Relaxed structures from a DFT study of COOH adsorbed on Mo(321)

They can include metastable forms and reference structures, such as a clean host or a free molecule. Learned potentials proposed many of the starting structures, and made any amorphous part.

A slab (CHMo66O2), relaxed in rev-vdW-DF2 with the first 30 atoms held:
70
Lattice="9.9571 0 0 -1.9914 11.1768 0 0 0 25" pbc="T T F"
Mo 0 0 6
Mo 7.966 1.863 6
Mo 5.974 3.726 6
Mo 3.983 5.588 6
Mo 1.991 7.451 6
Mo 0 9.314 6
Mo 2.987 0.532 6.841
Mo 0.996 2.395 6.841
Mo 8.961 4.258 6.841
Mo 6.97 6.121 6.841
Mo 4.978 7.983 6.841
Mo 2.987 9.846 6.841
Mo 5.974 1.065 7.683
Mo 3.983 2.927 7.683
Mo 1.991 4.79 7.683
Mo 0 6.653 7.683
Mo 7.966 8.516 7.683
Mo 5.974 10.379 7.683
Mo 8.961 1.597 8.525
Mo 6.97 3.46 8.525
Mo 4.978 5.322 8.525
Mo 2.987 7.185 8.525
Mo 0.996 9.048 8.525
Mo -0.996 10.911 8.525
Mo 3.983 0.266 9.366
Mo 1.991 2.129 9.366
Mo 0 3.992 9.366
Mo 7.966 5.854 9.366
Mo 5.974 7.717 9.366
Mo 3.983 9.58 9.366
Mo 6.991 0.792 10.215
Mo 4.99 2.653 10.218
Mo 3.007 4.515 10.224
Mo 1.015 6.37 10.219
Mo -0.976 8.244 10.215
Mo 6.992 10.107 10.217
Mo 7.982 3.169 11.005
Mo 0.039 1.312 11.076
Mo 6.016 5.033 11.077
Mo 4.024 6.891 11.07
Mo 2.029 8.753 11.069
Mo 0.039 10.624 11.07
Mo 3.034 1.843 11.9
Mo 1.026 3.711 11.926
Mo -0.981 5.562 11.904
Mo 7.011 7.438 11.902
Mo 5.017 9.295 11.901
Mo 3.028 11.155 11.91
Mo 8 0.528 12.775
Mo 6.016 2.387 12.765
Mo 4.017 4.236 12.782
Mo 2.003 6.094 12.785
Mo 0.034 7.956 12.764
Mo 7.993 9.832 12.776
Mo 0.997 1.065 13.5
Mo 8.962 2.935 13.522
Mo 6.957 4.83 13.476
Mo 4.947 6.69 13.485
Mo 2.958 8.518 13.475
Mo 0.971 10.405 13.487
Mo 3.968 1.584 14.231
Mo 7.972 7.171 14.23
Mo 5.939 9.034 14.221
Mo 3.972 10.878 14.214
Mo 1.998 3.387 14.262
Mo -0.022 5.405 14.297
C -0.406 3.225 15.542
O 0.633 4.016 15.855
H 8.207 2.197 16.357
O 8.968 2.742 16.651

A slab (CHMo66O2), relaxed in rev-vdW-DF2 with the first 30 atoms held:
70
Lattice="9.9571 0 0 -1.9914 11.1768 0 0 0 25" pbc="T T F"
Mo 0 0 6
Mo 7.966 1.863 6
Mo 5.974 3.726 6
Mo 3.983 5.588 6
Mo 1.991 7.451 6
Mo 0 9.314 6
Mo 2.987 0.532 6.841
Mo 0.996 2.395 6.841
Mo 8.961 4.258 6.841
Mo 6.97 6.121 6.841
Mo 4.978 7.983 6.841
Mo 2.987 9.846 6.841
Mo 5.974 1.065 7.683
Mo 3.983 2.927 7.683
Mo 1.991 4.79 7.683
Mo 0 6.653 7.683
Mo 7.966 8.516 7.683
Mo 5.974 10.379 7.683
Mo 8.961 1.597 8.525
Mo 6.97 3.46 8.525
Mo 4.978 5.322 8.525
Mo 2.987 7.185 8.525
Mo 0.996 9.048 8.525
Mo -0.996 10.911 8.525
Mo 3.983 0.266 9.366
Mo 1.991 2.129 9.366
Mo 0 3.992 9.366
Mo 7.966 5.854 9.366
Mo 5.974 7.717 9.366
Mo 3.983 9.58 9.366
Mo 6.992 0.79 10.218
Mo 5.001 2.665 10.208
Mo 3.01 4.521 10.217
Mo 1.019 6.383 10.216
Mo -0.971 8.246 10.22
Mo 6.984 10.103 10.223
Mo 0.039 1.299 11.072
Mo 8.006 3.163 11.067
Mo 6.015 5.033 11.067
Mo 4.027 6.898 11.07
Mo 2.036 8.754 11.077
Mo 0.033 10.616 11.062
Mo 4.986 0.01 11.857
Mo 3.024 1.848 11.898
Mo 1.032 3.706 11.899
Mo -0.957 5.567 11.903
Mo 7.003 7.443 11.904
Mo 5.002 9.313 11.926
Mo 7.979 0.501 12.777
Mo 6.002 2.37 12.763
Mo 4.006 4.238 12.768
Mo 2.021 6.104 12.771
Mo 0.024 7.964 12.776
Mo 7.987 9.819 12.788
Mo 0.964 1.094 13.48
Mo 8.928 2.935 13.477
Mo 6.943 4.809 13.475
Mo 4.963 6.68 13.472
Mo 2.973 8.529 13.474
Mo 0.982 10.413 13.459
Mo 3.981 1.568 14.236
Mo 1.968 3.436 14.216
Mo -0.012 5.283 14.216
Mo 7.947 7.154 14.227
Mo 6 8.98 14.333
Mo 3.898 10.94 14.284
C 4.247 9.712 16.015
O 5.478 9.428 16.287
H 2.479 9.515 16.64
O 3.375 9.251 16.934

A slab (CHMo66O2), relaxed in rev-vdW-DF2 with the first 30 atoms held:
70
Lattice="9.9571 0 0 -1.9914 11.1768 0 0 0 25" pbc="T T F"
Mo 0 0 6
Mo 7.966 1.863 6
Mo 5.974 3.726 6
Mo 3.983 5.588 6
Mo 1.991 7.451 6
Mo 0 9.314 6
Mo 2.987 0.532 6.841
Mo 0.996 2.395 6.841
Mo 8.961 4.258 6.841
Mo 6.97 6.121 6.841
Mo 4.978 7.983 6.841
Mo 2.987 9.846 6.841
Mo 5.974 1.065 7.683
Mo 3.983 2.927 7.683
Mo 1.991 4.79 7.683
Mo 0 6.653 7.683
Mo 7.966 8.516 7.683
Mo 5.974 10.379 7.683
Mo 8.961 1.597 8.525
Mo 6.97 3.46 8.525
Mo 4.978 5.322 8.525
Mo 2.987 7.185 8.525
Mo 0.996 9.048 8.525
Mo -0.996 10.911 8.525
Mo 3.983 0.266 9.366
Mo 1.991 2.129 9.366
Mo 0 3.992 9.366
Mo 7.966 5.854 9.366
Mo 5.974 7.717 9.366
Mo 3.983 9.58 9.366
Mo 6.991 0.792 10.216
Mo 4.998 2.649 10.213
Mo 3.009 4.518 10.216
Mo 1.017 6.373 10.224
Mo -0.974 8.244 10.216
Mo 6.994 10.104 10.214
Mo 0.043 1.304 11.073
Mo 7.996 3.168 11.056
Mo 6.016 5.029 11.07
Mo 4.018 6.899 11.069
Mo 2.026 8.752 11.071
Mo 0.034 10.627 11.075
Mo 3.034 1.843 11.906
Mo 1.039 3.701 11.922
Mo -0.966 5.563 11.908
Mo 7.016 7.436 11.904
Mo 5.017 9.286 11.9
Mo 3.026 11.145 11.903
Mo 7.989 0.515 12.75
Mo 6.007 2.375 12.763
Mo 4.041 4.257 12.762
Mo 2.004 6.091 12.794
Mo 0.03 7.964 12.776
Mo 7.987 9.84 12.787
Mo 8.892 2.917 13.494
Mo 6.94 4.829 13.478
Mo 4.945 6.685 13.489
Mo 2.951 8.519 13.488
Mo 0.979 10.405 13.486
Mo 0.978 1.08 13.577
Mo 3.986 1.593 14.218
Mo 2.05 3.404 14.229
Mo -0.066 5.342 14.242
Mo 7.971 7.159 14.234
Mo 5.939 9.017 14.218
Mo 3.978 10.867 14.21
C 0.296 2.153 15.329
O 0.159 3.507 15.478
H 0.081 0.58 16.358
O 0.019 1.546 16.509

A slab (CHMo66O2), relaxed in rev-vdW-DF2 with the first 30 atoms held:
70
Lattice="9.9571 0 0 -1.9914 11.1768 0 0 0 25" pbc="T T F"
Mo 0 0 6
Mo 7.966 1.863 6
Mo 5.974 3.726 6
Mo 3.983 5.588 6
Mo 1.991 7.451 6
Mo 0 9.314 6
Mo 2.987 0.532 6.841
Mo 0.996 2.395 6.841
Mo 8.961 4.258 6.841
Mo 6.97 6.121 6.841
Mo 4.978 7.983 6.841
Mo 2.987 9.846 6.841
Mo 5.974 1.065 7.683
Mo 3.983 2.927 7.683
Mo 1.991 4.79 7.683
Mo 0 6.653 7.683
Mo 7.966 8.516 7.683
Mo 5.974 10.379 7.683
Mo 8.961 1.597 8.525
Mo 6.97 3.46 8.525
Mo 4.978 5.322 8.525
Mo 2.987 7.185 8.525
Mo 0.996 9.048 8.525
Mo -0.996 10.911 8.525
Mo 3.983 0.266 9.366
Mo 1.991 2.129 9.366
Mo 0 3.992 9.366
Mo 7.966 5.854 9.366
Mo 5.974 7.717 9.366
Mo 3.983 9.58 9.366
Mo 6.975 0.79 10.168
Mo 4.999 2.658 10.222
Mo 3.009 4.514 10.216
Mo 1.014 6.383 10.217
Mo -0.973 8.25 10.217
Mo 6.979 10.114 10.216
Mo 0.045 1.299 11.069
Mo 8.002 3.158 11.074
Mo 6.012 5.029 11.067
Mo 4.021 6.893 11.071
Mo 2.033 8.76 11.071
Mo 0.042 10.631 11.072
Mo 3.028 1.841 11.908
Mo 1.03 3.692 11.906
Mo -0.962 5.571 11.904
Mo 7.006 7.421 11.896
Mo 5.005 9.304 11.92
Mo 3.026 11.173 11.889
Mo 8.017 9.789 12.749
Mo 7.999 0.537 12.807
Mo 5.986 2.357 12.773
Mo 3.988 4.253 12.779
Mo 2.007 6.098 12.769
Mo 0.031 7.972 12.778
Mo 0.962 1.067 13.529
Mo 8.92 2.994 13.476
Mo 6.918 4.819 13.485
Mo 4.946 6.649 13.488
Mo 2.981 8.553 13.488
Mo 1.013 10.407 13.481
Mo 1.967 3.439 14.213
Mo -0.024 5.292 14.214
Mo 7.923 7.176 14.236
Mo 6.024 9.01 14.239
Mo 4.005 1.538 14.25
Mo 3.881 10.913 14.342
C 8.478 0.055 14.794
O 9.655 0.519 15.464
O 5.607 10.661 15.656
H 7.945 11.054 16.157

A slab (CHMo66O2), relaxed in rev-vdW-DF2 with the first 30 atoms held:
70
Lattice="9.9571 0 0 -1.9914 11.1768 0 0 0 25" pbc="T T F"
Mo 0 0 6
Mo 7.966 1.863 6
Mo 5.974 3.726 6
Mo 3.983 5.588 6
Mo 1.991 7.451 6
Mo 0 9.314 6
Mo 2.987 0.532 6.841
Mo 0.996 2.395 6.841
Mo 8.961 4.258 6.841
Mo 6.97 6.121 6.841
Mo 4.978 7.983 6.841
Mo 2.987 9.846 6.841
Mo 5.974 1.065 7.683
Mo 3.983 2.927 7.683
Mo 1.991 4.79 7.683
Mo 0 6.653 7.683
Mo 7.966 8.516 7.683
Mo 5.974 10.379 7.683
Mo 8.961 1.597 8.525
Mo 6.97 3.46 8.525
Mo 4.978 5.322 8.525
Mo 2.987 7.185 8.525
Mo 0.996 9.048 8.525
Mo -0.996 10.911 8.525
Mo 3.983 0.266 9.366
Mo 1.991 2.129 9.366
Mo 0 3.992 9.366
Mo 7.966 5.854 9.366
Mo 5.974 7.717 9.366
Mo 3.983 9.58 9.366
Mo 6.99 0.792 10.217
Mo 4.99 2.651 10.218
Mo 3.006 4.515 10.223
Mo 1.017 6.39 10.21
Mo -0.972 8.246 10.219
Mo 6.992 10.108 10.214
Mo 0.041 1.307 11.069
Mo 7.991 3.165 11.056
Mo 6.012 5.024 11.069
Mo 4.02 6.891 11.065
Mo 2.03 8.756 11.07
Mo 0.043 10.626 11.076
Mo 0.986 3.724 11.834
Mo 3.007 1.86 11.923
Mo -0.96 5.574 11.9
Mo 7.006 7.433 11.899
Mo 5.014 9.296 11.902
Mo 3.013 11.165 11.909
Mo 7.989 0.516 12.77
Mo 5.982 2.367 12.778
Mo 4.003 4.232 12.773
Mo 2.012 6.085 12.775
Mo 0.02 7.966 12.768
Mo 7.993 9.836 12.768
Mo 0.983 1.109 13.483
Mo 8.95 2.955 13.46
Mo 6.935 4.818 13.478
Mo 4.954 6.668 13.466
Mo 2.961 8.529 13.477
Mo 0.981 10.416 13.487
Mo 0.006 5.279 14.235
Mo 7.937 7.161 14.212
Mo 5.959 9.014 14.217
Mo 3.968 10.879 14.231
Mo 4.026 1.538 14.343
Mo 1.942 3.474 14.282
C 3.386 3.45 15.885
H 3.433 5.308 16.195
O 3.885 2.324 16.259
O 3.814 4.5 16.604
